Relaxed crystal structures

Rb2VCl4 (I4/mmm), relaxed in r2SCAN+rVV10:
{"group": "I4/mmm", "cell": {"a": 4.919, "c": 16.051}, "sites": [["V", "2a", 0, 0, 0], ["Rb", "4e", 0, 0, 0.3573], ["Cl", "4c", 0, 0.5, 0], ["Cl", "4e", 0, 0, 0.1558]]}

ZrVI6 (R3), relaxed in r2SCAN+rVV10:
{"group": "R3", "cell": {"a": 7.059, "c": 20.321}, "sites": [["V", "3a", 0, 0, 0.3333], ["Zr", "3a", 0, 0, 0.6663], ["I", "9b", 0.3417, -0.0024, 0.0814], ["I", "9b", 0.6554, 0.9964, 0.9182]]}

LaVI6 (R3), relaxed in r2SCAN+rVV10:
{"group": "R3", "cell": {"a": 7.474, "c": 20.083}, "sites": [["V", "3a", 0, 0, 0.3333], ["La", "3a", 0, 0, 0.6615], ["I", "9b", 0.3337, 0.9678, 0.0825], ["I", "9b", 0.6451, 0.956, 0.9173]]}

YVI6 (R3), relaxed in r2SCAN+rVV10:
{"group": "R3", "cell": {"a": 7.23, "c": 20.359}, "sites": [["V", "3a", 0, 0, 0.3333], ["Y", "3a", 0, 0, 0.6652], ["I", "9b", 0.3366, 0.9778, 0.0817], ["I", "9b", 0.6451, 0.9742, 0.918]]}

SrVI6 (R3), relaxed in r2SCAN+rVV10:
{"group": "R3", "cell": {"a": 7.562, "c": 19.173}, "sites": [["V", "3a", 0, 0, 0.3333], ["Sr", "3a", 0, 0, 0.6453], ["I", "9b", 0.3508, 0.968, 0.0818], ["I", "9b", 0.6466, 0.9318, 0.9132]]}

AlVI6 (C2/m), relaxed in r2SCAN+rVV10:
{"group": "C2/m", "cell": {"a": 13.27, "b": 9.359, "c": 14.51, "beta": 137.19}, "sites": [["V", "2a", 0, 0, 0], ["V", "2c", 0, 0, 0.5], ["Al", "4i", 0.0212, 0, 0.2635], ["I", "4i", 0.2916, 0, 0.1698], ["I", "8j", 0.0264, 0.2146, 0.1585], ["I", "4h", 0, 0.2829, 0.5], ["I", "4i", 0.2343, 0, 0.5208], ["I", "4i", 0.7869, 0, 0.2054]]}

BiVI5Br (P1), relaxed in r2SCAN+rVV10:
{"group": "P1", "cell": {"a": 7.874, "b": 7.878, "c": 7.86, "alpha": 55.07, "beta": 54.32, "gamma": 55.33}, "sites": [["V", "1a", 0, 0, 0], ["Bi", "1a", 0.3262, 0.3305, 0.3366], ["Br", "1a", 0.0866, 0.3534, 0.7845], ["I", "1a", 0.7715, 0.0825, 0.3937], ["I", "1a", 0.387, 0.7757, 0.0861], ["I", "1a", 0.2257, 0.9013, 0.6163], ["I", "1a", 0.6133, 0.2302, 0.9091], ["I", "1a", 0.9041, 0.6155, 0.2288]]}

BiVI5Br (Cc), relaxed in r2SCAN+rVV10:
{"group": "Cc", "cell": {"a": 7.274, "b": 12.537, "c": 13.311, "beta": 89.74}, "sites": [["Bi", "4a", 0, -0.0013, 0.25], ["V", "4a", -0.0027, 0.3334, 0.2499], ["I", "4a", 0.154, 0.1844, 0.3755], ["I", "4a", 0.8464, 0.1755, 0.124], ["I", "4a", 0.1489, 0.492, 0.3739], ["I", "4a", 0.8509, 0.4863, 0.1218], ["Br", "4a", 0.7127, 0.336, 0.3604], ["I", "4a", 0.3037, 0.328, 0.1251]]}

YVI6 (R-3), relaxed in r2SCAN+rVV10:
{"group": "R-3", "cell": {"a": 7.186, "c": 19.545}, "sites": [["V", "3a", 0, 0, 0], ["Y", "3b", 0, 0, 0.5], ["I", "18f", 0.3248, 0.3139, 0.08]]}
